Relaxed surfaces of RhGaGe (P21/m)

Miller indices refer to the conventional cell with roughly a = 5.0 Å, b = 4.2 Å, c = 5.1 Å, beta = 111.3°. A slab's termination, or an adsorbate's site, needn't be the most stable one. Unless it was free, the lattice is the bulk crystal's, which may come from another functional.

A (100) slab (6 Ga, 6 Ge and 6 Rh atoms), relaxed in r2SCAN:
18
Lattice="4.2745 0 0 0 5.0943 0 0 0 27.1962" pbc="T T F"
Ge 1.069 2.093 7.235
Rh 3.206 1.753 8.385
Ga 3.206 4.357 8.477
Ga 1.069 0.707 9.586
Rh 1.069 3.249 9.587
Ge 3.206 2.528 10.777
Ge 1.069 4.424 11.798
Ga 3.206 1.126 13.028
Rh 3.206 3.655 13.046
Rh 1.069 0.136 14.15
Ga 1.069 2.665 14.168
Ge 3.206 4.461 15.398
Ge 1.069 1.263 16.419
Rh 3.206 0.542 17.609
Ga 3.206 3.084 17.61
Ga 1.069 4.528 18.72
Rh 1.069 2.038 18.811
Ge 3.206 1.698 19.961

A (001) slab (6 Ga, 6 Ge and 6 Rh atoms), relaxed in r2SCAN:
18
Lattice="4.2745 0 0 0 4.988 0 0 0 27.4837" pbc="T T F"
Ga 3.206 1.43 7.221
Rh 1.069 1.608 8.338
Ge 1.069 4.05 8.448
Rh 3.206 0.02 9.518
Ge 3.206 2.486 9.887
Ga 1.069 0.754 10.828
Ga 3.206 4.085 11.89
Ge 1.069 2.306 13.09
Rh 1.069 4.807 13.169
Rh 3.206 3.233 14.315
Ge 3.206 0.746 14.394
Ga 1.069 3.955 15.594
Ga 3.206 2.298 16.655
Ge 1.069 0.566 17.596
Rh 1.069 3.032 17.966
Ge 3.206 3.99 19.036
Rh 3.206 1.444 19.146
Ga 1.069 1.622 20.263

A (101) slab (10 Ga, 10 Ge and 10 Rh atoms), relaxed in r2SCAN:
30
Lattice="4.2745 0 0 0 8.3752 0 0 0 28.5626" pbc="T T F"
Ge 1.069 0.804 7.501
Ga 3.206 3.609 7.585
Rh 1.069 3.159 8.649
Rh 3.206 1.141 8.669
Ge 1.069 5.145 10.004
Ga 3.206 7.506 10.038
Ga 1.069 1.081 10.22
Ge 3.206 2.929 10.352
Rh 3.206 5.278 11.322
Rh 1.069 7.173 11.5
Ge 1.069 0.986 12.764
Ga 3.206 3.203 12.877
Ga 1.069 5.075 12.93
Ge 3.206 7.253 12.962
Rh 3.206 1.036 14.239
Rh 1.069 2.96 14.323
Ge 1.069 5.118 15.601
Ga 3.206 7.296 15.633
Ga 1.069 0.792 15.686
Ge 3.206 3.01 15.798
Rh 3.206 5.197 17.063
Rh 1.069 7.093 17.24
Ge 1.069 1.066 18.211
Ga 3.206 2.914 18.343
Ga 1.069 4.865 18.524
Ge 3.206 7.226 18.559
Rh 3.206 0.836 19.914
Rh 1.069 2.855 19.894
Ga 1.069 0.387 20.978
Ge 3.206 3.192 21.062

A (20-1) slab (10 Ga, 10 Ge and 10 Rh atoms), relaxed in r2SCAN:
30
Lattice="4.2745 0 0 0 9.4901 0 0 0 27.4452" pbc="T T F"
Ge 1.069 2.373 7.021
Rh 3.206 1.809 8.081
Ga 1.069 0.283 8.468
Ga 3.206 4.102 9.078
Ge 1.069 7.487 9.466
Rh 1.069 2.646 9.796
Rh 3.206 6.388 10.144
Ge 3.206 1.479 10.457
Ga 1.069 4.972 10.458
Ga 3.206 8.38 11.689
Rh 1.069 6.929 11.984
Ge 1.069 2.359 12.142
Ge 3.206 5.787 12.765
Rh 3.206 1.025 12.927
Ga 1.069 9.159 13.389
Ga 3.206 3.61 14.056
Rh 1.069 2.253 14.518
Ge 1.069 6.981 14.68
Ge 3.206 0.919 15.303
Rh 3.206 5.84 15.461
Ga 1.069 4.389 15.756
Ge 1.069 1.799 16.988
Ga 3.206 7.797 16.987
Rh 1.069 6.381 17.302
Rh 3.206 0.633 17.65
Ge 3.206 5.281 17.98
Ga 1.069 8.667 18.367
Ga 3.206 2.996 18.977
Rh 1.069 1.469 19.364
Ge 3.206 0.906 20.424

A (100) slab (4 Ga, 4 Ge and 4 Rh atoms), relaxed in r2SCAN:
12
Lattice="4.2745 0 0 0 5.0943 0 0 0 22.5824" pbc="T T F"
Ge 1.069 2.102 7.271
Rh 3.206 1.755 8.389
Ga 3.206 4.373 8.501
Ga 1.069 0.729 9.638
Rh 1.069 3.267 9.571
Ge 3.206 2.53 10.762
Ge 1.069 4.46 11.82
Ga 3.206 1.166 12.945
Rh 3.206 3.722 13.011
Ga 1.069 2.616 14.081
Rh 1.069 0.14 14.193
Ge 3.206 4.888 15.311

A (100) slab with H added as an adsorbate (8 Ga, 8 Ge, 1 H and 8 Rh atoms), relaxed in r2SCAN with the first 12 atoms held:
25
Lattice="4.2745 5.0943 0 -4.2745 5.0943 0 0 0 22.5824" pbc="T T F"
Ge 1.069 2.102 6.021
Ge 1.069 7.196 6.021
Rh -1.069 1.755 7.139
Rh -1.069 6.849 7.139
Ga -1.069 4.373 7.251
Ga 3.206 4.373 7.251
Rh 1.069 3.267 8.321
Rh 1.069 8.362 8.321
Ga -3.206 5.824 8.388
Ga 1.069 5.824 8.388
Ge -1.069 2.53 9.512
Ge -1.069 7.624 9.512
Ge -3.22 4.457 10.579
Ge 1.083 4.457 10.579
Ga -1.069 6.191 11.639
Rh -1.069 3.657 11.741
Ga 3.206 6.235 11.843
Rh -1.069 8.764 11.787
Ga 1.082 2.553 12.869
Ga 1.055 7.647 12.869
Rh -3.216 5.157 12.991
Rh 1.079 5.157 12.991
Ge -1.069 4.864 14.022
Ge 3.206 4.642 14.117
H 3.206 3.952 15.503

A (100) slab with H added as an adsorbate (8 Ga, 8 Ge, 1 H and 8 Rh atoms), relaxed in r2SCAN with the first 12 atoms held:
25
Lattice="4.2745 5.0943 0 -4.2745 5.0943 0 0 0 22.5824" pbc="T T F"
Ge 1.069 2.102 6.021
Ge 1.069 7.196 6.021
Rh -1.069 1.755 7.139
Rh -1.069 6.849 7.139
Ga -1.069 4.373 7.251
Ga 3.206 4.373 7.251
Rh 1.069 3.267 8.321
Rh 1.069 8.362 8.321
Ga -3.206 5.824 8.388
Ga 1.069 5.824 8.388
Ge -1.069 2.53 9.512
Ge -1.069 7.624 9.512
Ge -3.198 4.466 10.571
Ge 1.077 4.494 10.568
Ga -1.043 6.215 11.747
Ga 3.198 6.215 11.748
Rh -1.076 3.68 11.784
Rh -1.044 8.774 11.784
Ga 1.076 2.589 12.747
Ga 1.077 7.658 12.863
Rh 1.076 5.177 12.966
Rh -3.198 5.208 13.07
Ge -1.018 4.646 14.122
Ge 3.17 4.647 14.12
H -3.189 6.301 14.261

A (100) slab with CO added as an adsorbate (1 C, 8 Ga, 8 Ge, 1 O and 8 Rh atoms), relaxed in r2SCAN with the first 12 atoms held:
26
Lattice="4.2745 5.0943 0 -4.2745 5.0943 0 0 0 22.5824" pbc="T T F"
Ge 1.069 2.102 6.021
Ge 1.069 7.196 6.021
Rh -1.069 1.755 7.139
Rh -1.069 6.849 7.139
Ga -1.069 4.373 7.251
Ga 3.206 4.373 7.251
Rh 1.069 3.267 8.321
Rh 1.069 8.362 8.321
Ga -3.206 5.824 8.388
Ga 1.069 5.824 8.388
Ge -1.069 2.53 9.512
Ge -1.069 7.624 9.512
Ge 1.068 4.506 10.538
Ge -3.207 4.458 10.58
Rh -1.108 3.669 11.778
Ga -1.051 6.198 11.811
Ga 3.185 6.198 11.809
Rh -1.033 8.762 11.778
Ga 1.066 2.554 12.608
Rh 1.066 5.158 12.912
Ga 1.067 7.646 12.895
Rh -3.208 5.18 13.202
Ge -0.891 4.444 14.155
Ge 3.025 4.448 14.154
C -3.206 5.924 14.901
O 1.07 1.326 15.939

A (100) slab with CO added as an adsorbate (1 C, 8 Ga, 8 Ge, 1 O and 8 Rh atoms), relaxed in r2SCAN with the first 12 atoms held:
26
Lattice="4.2745 5.0943 0 -4.2745 5.0943 0 0 0 22.5824" pbc="T T F"
Ge 1.069 2.102 6.021
Ge 1.069 7.196 6.021
Rh -1.069 1.755 7.139
Rh -1.069 6.849 7.139
Ga -1.069 4.373 7.251
Ga 3.206 4.373 7.251
Rh 1.069 3.267 8.321
Rh 1.069 8.362 8.321
Ga -3.206 5.824 8.388
Ga 1.069 5.824 8.388
Ge -1.069 2.53 9.512
Ge -1.069 7.624 9.512
Ge -3.208 4.487 10.567
Ge 1.071 4.487 10.567
Rh -1.069 3.732 11.702
Rh -1.069 8.876 11.7
Ga -1.069 6.293 11.754
Ga 3.206 6.298 11.774
Ga 1.117 2.635 12.867
Rh -3.207 5.221 12.943
Rh 1.07 5.221 12.943
Ga 1.02 7.73 12.867
Ge -1.069 4.791 14.03
Ge 3.206 4.865 14.18
C -1.069 8.116 15.28
O -1.069 7.661 16.329

A (100) slab with CO added as an adsorbate (1 C, 8 Ga, 8 Ge, 1 O and 8 Rh atoms), relaxed in r2SCAN with the first 12 atoms held:
26
Lattice="4.2745 5.0943 0 -4.2745 5.0943 0 0 0 22.5824" pbc="T T F"
Ge 1.069 2.102 6.021
Ge 1.069 7.196 6.021
Rh -1.069 1.755 7.139
Rh -1.069 6.849 7.139
Ga -1.069 4.373 7.251
Ga 3.206 4.373 7.251
Rh 1.069 3.267 8.321
Rh 1.069 8.362 8.321
Ga -3.206 5.824 8.388
Ga 1.069 5.824 8.388
Ge -1.069 2.53 9.512
Ge -1.069 7.624 9.512
Ge -3.287 4.406 10.516
Ge 1.141 4.406 10.515
Ga 3.198 6.148 11.501
Ga -1.077 6.068 11.604
Rh -1.074 8.589 11.844
Rh -3.201 5.136 12.779
Rh 1.05 5.135 12.779
Ga 1.197 2.516 13.068
Ga 0.927 7.609 13.067
Ge -1.076 4.381 13.641
Rh -1.076 1.912 13.929
Ge 3.199 4.518 14.103
C -1.072 2.144 15.815
O -1.07 2.265 16.952

A (100) slab (8 Ga, 8 Ge and 8 Rh atoms), relaxed in r2SCAN with the first 12 atoms held:
24
Lattice="4.2745 5.0943 0 -4.2745 5.0943 0 0 0 22.5824" pbc="T T F"
Ge 1.069 2.102 6.021
Ge 1.069 7.196 6.021
Rh -1.069 1.755 7.139
Rh -1.069 6.849 7.139
Ga -1.069 4.373 7.251
Ga 3.206 4.373 7.251
Rh 1.069 3.267 8.321
Rh 1.069 8.362 8.321
Ga -3.206 5.824 8.388
Ga 1.069 5.824 8.388
Ge -1.069 2.53 9.512
Ge -1.069 7.624 9.512
Ge -3.206 4.465 10.571
Ge 1.068 4.463 10.571
Ga -1.069 6.265 11.698
Ga 3.206 6.265 11.697
Rh -1.068 3.724 11.767
Rh -1.069 8.819 11.767
Ga 1.069 2.619 12.831
Ga 1.069 7.714 12.831
Rh -3.206 5.239 12.94
Rh 1.069 5.24 12.939
Ge -1.069 4.893 14.07
Ge 3.207 4.893 14.07
